Relaxed surfaces of Ru3GaGe2 (P4/mmm)

Miller indices refer to the conventional cell with roughly a = 3.0 Å, c = 9.1 Å. A slab's termination, or an adsorbate's site, needn't be the most stable one. Unless it was free, the lattice is the bulk crystal's, which may come from another functional.

A (103) slab (5 Ga, 10 Ge and 15 Ru atoms), relaxed in r2SCAN:
30
Lattice="3.0025 0 0 0 12.7416 0 0 0 22.9735" pbc="T T F"
Ge 1.501 8.503 7.13
Ge 1.501 0.007 7.211
Ga 1.501 4.226 7.152
Ru 0 2.078 7.31
Ru 0 6.424 7.315
Ru 0 10.601 7.38
Ge 1.501 6.356 9.315
Ga 1.501 2.127 9.359
Ru 0 4.285 9.422
Ru 0 8.463 9.397
Ge 1.501 10.64 9.386
Ru 0 12.729 9.39
Ru 0 10.568 11.438
Ga 1.501 0.003 11.487
Ru 0 2.18 11.535
Ge 1.501 4.247 11.465
Ru 0 6.374 11.487
Ge 1.501 8.501 11.508
Ru 0 0.018 13.584
Ge 1.501 2.108 13.588
Ru 0 4.285 13.577
Ru 0 8.463 13.551
Ga 1.501 10.621 13.615
Ge 1.501 6.392 13.659
Ru 0 2.146 15.593
Ru 0 6.323 15.659
Ru 0 10.67 15.663
Ge 1.501 4.245 15.844
Ga 1.501 8.521 15.821
Ge 1.501 12.74 15.762

A (110) slab (5 Ga, 10 Ge and 15 Ru atoms), relaxed in r2SCAN:
30
Lattice="4.2462 0 0 0 9.0118 0 0 0 22.9124" pbc="T T F"
Ge 2.123 1.54 7.132
Ge 2.123 7.472 7.132
Ga 2.123 4.506 7.154
Ru 0 0 7.328
Ru 0 2.976 7.292
Ru 0 6.035 7.292
Ge 0 1.525 9.321
Ga 0 4.506 9.331
Ge 0 7.486 9.321
Ru 2.123 0 9.368
Ru 2.123 2.948 9.37
Ru 2.123 6.064 9.37
Ru 0 0 11.456
Ge 2.123 1.527 11.456
Ru 0 2.964 11.456
Ga 2.123 4.506 11.456
Ru 0 6.047 11.456
Ge 2.123 7.485 11.456
Ru 2.123 0 13.544
Ru 2.123 2.948 13.543
Ru 2.123 6.064 13.543
Ge 0 1.525 13.592
Ga 0 4.506 13.581
Ge 0 7.486 13.592
Ru 0 0 15.584
Ru 0 2.976 15.621
Ru 0 6.035 15.621
Ge 2.123 1.54 15.78
Ga 2.123 4.506 15.758
Ge 2.123 7.472 15.78

A (001) slab (4 Ga, 8 Ge and 12 Ru atoms), relaxed in r2SCAN with the first 14 atoms held:
24
Lattice="4.2462 0 0 0 4.2462 0 0 0 32.4436" pbc="T T F"
Ru 0 0 11.708
Ru 2.123 2.123 11.708
Ga 2.123 0 13.251
Ga 0 2.123 13.251
Ru 0 0 14.795
Ru 2.123 2.123 14.795
Ge 2.123 0 16.222
Ge 0 2.123 16.222
Ru 0 0 17.757
Ru 2.123 2.123 17.757
Ge 2.123 0 19.293
Ge 0 2.123 19.293
Ru 0 0 20.719
Ru 2.123 2.123 20.719
Ge 2.123 0 7.537
Ru 0 0 8.804
Ru 2.123 2.123 8.804
Ge 0 2.123 10.105
Ge 2.123 0 10.342
Ga 0 2.123 22.217
Ga 2.123 0 22.394
Ru 0 0 23.723
Ru 2.123 2.123 23.723
Ge 0 2.123 24.973

A (100) slab (10 Ga, 20 Ge and 30 Ru atoms), relaxed in r2SCAN:
60
Lattice="6.0051 0 0 3.0025 9.0118 0 0 0 29.4326" pbc="T T F"
Ge 1.501 1.508 7.5
Ga 4.504 4.506 7.46
Ge 7.506 7.504 7.5
Ru 0 0 8.823
Ru 3.003 0 8.823
Ru 2.99 2.993 8.773
Ru 6.018 2.993 8.773
Ru 2.99 6.019 8.773
Ru 6.018 6.019 8.773
Ge 4.504 1.543 10.043
Ge 4.504 7.468 10.043
Ga 1.501 4.506 10.12
Ge 1.501 1.53 10.272
Ga 4.504 4.506 10.282
Ge 7.506 7.482 10.272
Ru 3.006 2.946 11.72
Ru 6.002 2.946 11.72
Ru 3.006 6.066 11.72
Ru 6.002 6.066 11.72
Ru 0 0 11.751
Ru 3.003 0 11.751
Ge 1.501 1.533 13.238
Ge 4.504 1.526 13.186
Ga 1.501 4.506 13.179
Ga 4.504 4.506 13.224
Ge 4.504 7.486 13.186
Ge 7.506 7.479 13.238
Ru 0 0 14.716
Ru 3.003 0 14.716
Ru 3.003 2.966 14.716
Ru 6.005 2.966 14.716
Ru 3.003 6.046 14.716
Ru 6.005 6.046 14.716
Ge 1.501 1.526 16.247
Ge 4.504 1.533 16.194
Ga 1.501 4.506 16.208
Ge 4.504 7.479 16.194
Ge 7.506 7.486 16.247
Ga 4.504 4.506 16.253
Ru 0 0 17.682
Ru 3.003 0 17.682
Ru 2.999 2.946 17.713
Ru 6.008 2.946 17.713
Ru 2.999 6.066 17.713
Ru 6.008 6.066 17.713
Ge 4.504 1.53 19.16
Ga 1.501 4.506 19.151
Ge 4.504 7.482 19.16
Ga 4.504 4.506 19.313
Ge 1.501 1.543 19.389
Ge 7.506 7.468 19.389
Ru 0 0 20.61
Ru 3.003 0 20.61
Ru 3.015 2.993 20.66
Ru 5.992 2.993 20.66
Ru 3.015 6.019 20.66
Ru 5.992 6.019 20.66
Ge 4.504 1.508 21.932
Ge 4.504 7.504 21.932
Ga 1.501 4.506 21.973
